Relaxed structures: Fm-3m BaF2(111) on R-3 MnTiO3(0001)

4 cells of BaF2(111) on 3 of MnTiO3(0001), with [1-10] along [10-10]; the film is strained by +1.7% and +1.7% in the plane and −1.3% along its normal. The learned potential PET-MAD placed the film on the substrate, for up to three pairs of terminations. DFT then relaxed up to 6 Å on each side of the interface, with the rest of the substrate held and the rest of the film rigid, and the same atoms of each slab alone.

The interface (24 Ba, 48 F, 24 Mn, 72 O and 24 Ti atoms), relaxed in r2SCAN+rVV10:
192
Lattice="0 8.8559 0 -7.6695 -4.428 0 0 0 51.2" pbc="T T F"
Mn -5.116 -0.001 6.721
Mn -0.003 -0.001 6.721
Mn -2.56 4.427 6.721
O -6.019 -1.655 6.999
O -3.23 0.045 6.997
O -6.096 1.609 6.997
O -0.983 1.609 6.997
O -3.463 2.773 6.999
O -5.787 4.473 6.997
O -0.673 4.473 6.997
O -3.54 6.037 6.997
O -0.906 7.2 6.999
Ti -2.56 -1.476 7.797
Ti -5.116 2.952 7.797
Ti -0.003 2.952 7.797
Ti -5.116 -2.952 8.315
Ti -2.559 1.476 8.315
Ti -0.003 5.904 8.315
O -6.808 -2.814 9.167
O -4.146 -1.554 9.167
O -6.943 -0.06 9.166
O -1.83 -0.06 9.166
O -4.251 1.614 9.167
O -6.702 2.873 9.167
O -1.589 2.873 9.167
O -4.387 4.368 9.166
O -1.695 6.042 9.167
Mn -5.113 0.001 10.099
Mn 0 0.001 10.099
Mn -2.557 4.429 10.099
Mn -2.557 -1.475 10.67
Mn -5.113 2.953 10.67
Mn 0 2.953 10.67
O -5.793 -1.405 11.568
O -3.556 0.113 11.568
O -5.99 1.292 11.568
O -0.877 1.292 11.568
O -3.237 3.023 11.568
O -6.112 4.542 11.568
O -0.999 4.541 11.568
O -3.433 5.72 11.568
O -0.68 7.45 11.568
Ti -5.113 -2.952 12.401
Ti -2.557 1.476 12.401
Ti 0 5.904 12.401
Ti -5.113 0 12.95
Ti 0 0 12.95
Ti -2.557 4.428 12.95
O -6.67 -3.066 13.782
O -4.433 -1.547 13.782
O -6.792 0.184 13.782
O -1.679 0.184 13.782
O -4.114 1.362 13.782
O -6.989 2.881 13.782
O -1.876 2.882 13.782
O -4.236 4.612 13.782
O -1.557 5.79 13.782
Mn -2.557 -1.476 14.682
Mn -5.113 2.952 14.682
Mn 0 2.952 14.682
Mn -5.113 -2.952 15.383
Mn -2.557 1.476 15.383
Mn 0 5.904 15.383
O -6.112 -1.363 16.283
O -3.433 -0.184 16.283
O -5.793 1.546 16.283
O -0.68 1.547 16.283
O -3.556 3.066 16.283
O -5.99 4.244 16.283
O -0.877 4.244 16.283
O -3.237 5.974 16.283
O -0.999 7.493 16.283
Ti -5.113 0 17.115
Ti 0 0 17.115
Ti -2.557 4.428 17.115
Ti -2.557 -1.476 17.664
Ti -5.113 2.952 17.664
Ti 0 2.952 17.664
O -6.989 -3.023 18.497
O -4.236 -1.292 18.497
O -6.67 -0.114 18.497
O -1.557 -0.114 18.497
O -4.433 1.405 18.497
O -6.792 3.136 18.497
O -1.679 3.136 18.497
O -4.114 4.314 18.497
O -1.876 5.834 18.497
Mn -5.113 -2.952 19.387
Mn 0 5.904 19.352
Mn -2.556 1.476 19.456
Mn -5.094 -0.006 20.085
Mn -0.003 0.02 20.084
Mn -2.571 4.416 20.086
O -6.071 1.592 20.946
O -0.697 4.463 20.944
O -0.898 7.23 20.945
O -6.006 -1.638 21.016
O -5.804 4.473 21.016
O -3.528 6.022 21.016
O -3.254 0.073 21.077
O -0.99 1.574 21.075
O -3.424 2.783 21.076
Ti -5.114 2.927 21.913
Ti -0.024 2.967 21.912
Ti -2.53 7.393 21.913
Ti -7.668 1.475 22.245
Ti -5.112 -2.949 22.321
Ti -2.556 1.476 22.48
O -7.097 -0.03 23.143
O -6.65 2.724 23.143
O -1.591 6.159 23.139
O -6.72 -2.688 23.253
O -4.082 -1.689 23.255
O -1.796 -0.031 23.269
O -4.238 1.575 23.272
O -1.629 2.888 23.267
O -4.535 4.382 23.254
Mn -5.21 -0.133 23.621
Mn -7.5 4.412 23.62
Mn -2.626 4.58 23.626
F -6.008 -0.564 25.518
F -6.715 3.942 25.515
F -2.591 5.499 25.52
F -2.541 1.492 25.997
Ba -5.103 -2.944 26.252
Ba -1.532 -0.867 26.277
Ba -5.09 1.785 26.27
Ba -0.998 3.544 26.264
F -7.657 1.489 27.089
F -7.549 -2.96 27.195
F -3.895 -0.809 27.191
F -3.879 3.804 27.198
F -5.102 -2.936 28.923
F -5.115 1.528 28.883
F -1.225 3.695 28.877
F -1.297 8.099 28.883
Ba -7.655 -2.965 29.787
Ba -3.85 -0.713 29.787
Ba -7.658 1.489 29.765
Ba -3.802 3.721 29.787
F -6.38 -0.724 30.642
F -2.546 1.49 30.642
F -6.38 3.704 30.642
F -2.546 5.918 30.642
F -7.658 -2.936 32.436
F -3.823 -0.722 32.436
F -7.658 1.492 32.436
F -3.823 3.706 32.436
Ba -6.38 -0.723 33.293
Ba -2.545 1.491 33.293
Ba -6.38 3.705 33.293
Ba -2.545 5.919 33.293
F -5.102 -2.938 34.149
F -1.267 -0.724 34.149
F -5.102 1.49 34.149
F -1.267 3.704 34.149
F -6.38 -0.722 35.943
F -2.545 1.492 35.943
F -6.38 3.706 35.943
F -2.545 5.92 35.943
Ba -5.101 -2.937 36.8
Ba -1.267 -0.723 36.8
Ba -5.101 1.491 36.8
Ba -1.267 3.705 36.8
F -7.658 -2.938 37.656
F -3.824 -0.724 37.656
F -7.658 1.49 37.656
F -3.824 3.704 37.656
F -5.101 -2.936 39.45
F -1.267 -0.722 39.45
F -5.101 1.492 39.45
F -1.267 3.706 39.45
Ba -7.663 -2.937 40.317
Ba -3.828 -0.723 40.317
Ba -7.663 1.491 40.317
Ba -3.828 3.705 40.317
F -6.379 -0.721 41.192
F -2.544 1.493 41.192
F -6.379 3.707 41.192
F -2.544 5.921 41.192
F -7.658 -2.938 42.946
F -3.823 -0.724 42.946
F -7.658 1.49 42.946
F -3.823 3.704 42.946
Ba -6.381 -0.726 43.815
Ba -2.546 1.488 43.815
Ba -6.381 3.702 43.815
Ba -2.546 5.916 43.815
F -5.1 -2.935 44.587
F -1.265 -0.721 44.587
F -5.1 1.493 44.587
F -1.265 3.707 44.587

The strained slab of Fm-3m BaF2(111) alone (24 Ba and 48 F atoms), relaxed in r2SCAN+rVV10:
72
Lattice="0 8.8559 0 -7.6695 -4.428 0 0 0 33.6" pbc="T T F"
F -6.374 -0.72 7.261
F -2.538 1.494 7.261
F -6.373 3.707 7.259
F -2.538 5.922 7.261
Ba -5.097 -2.937 8.033
Ba -1.264 -0.72 8.033
Ba -5.098 1.493 8.032
Ba -1.263 3.707 8.032
F -7.651 -2.934 8.9
F -3.817 -0.722 8.9
F -7.653 1.493 8.901
F -3.817 3.709 8.899
F -5.094 -2.931 10.655
F -1.261 -0.714 10.654
F -5.096 1.498 10.655
F -1.262 3.713 10.654
Ba -7.653 -2.93 11.53
Ba -3.819 -0.716 11.529
Ba -7.653 1.497 11.529
Ba -3.819 3.713 11.529
F -6.373 -0.715 12.395
F -2.539 1.499 12.395
F -6.373 3.713 12.395
F -2.539 5.927 12.395
F -7.651 -2.927 14.19
F -3.816 -0.713 14.19
F -7.651 1.501 14.19
F -3.816 3.715 14.19
Ba -6.373 -0.714 15.047
Ba -2.538 1.5 15.047
Ba -6.373 3.714 15.047
Ba -2.538 5.928 15.047
F -5.095 -2.929 15.903
F -1.26 -0.715 15.903
F -5.095 1.499 15.903
F -1.26 3.713 15.903
F -6.373 -0.713 17.697
F -2.538 1.501 17.697
F -6.373 3.715 17.697
F -2.538 5.929 17.697
Ba -5.095 -2.928 18.554
Ba -1.26 -0.714 18.554
Ba -5.095 1.5 18.554
Ba -1.26 3.714 18.554
F -7.652 -2.929 19.41
F -3.817 -0.715 19.41
F -7.652 1.499 19.41
F -3.817 3.713 19.41
F -5.095 -2.927 21.204
F -1.26 -0.713 21.204
F -5.095 1.501 21.204
F -1.26 3.715 21.204
Ba -7.656 -2.928 22.071
Ba -3.822 -0.714 22.071
Ba -7.656 1.5 22.071
Ba -3.822 3.714 22.071
F -6.372 -0.712 22.946
F -2.538 1.502 22.946
F -6.372 3.716 22.946
F -2.538 5.93 22.946
F -7.651 -2.929 24.7
F -3.817 -0.715 24.7
F -7.651 1.499 24.7
F -3.817 3.713 24.7
Ba -6.374 -0.717 25.569
Ba -2.539 1.497 25.569
Ba -6.374 3.711 25.569
Ba -2.539 5.925 25.569
F -5.093 -2.927 26.341
F -1.258 -0.713 26.341
F -5.093 1.501 26.341
F -1.258 3.715 26.341
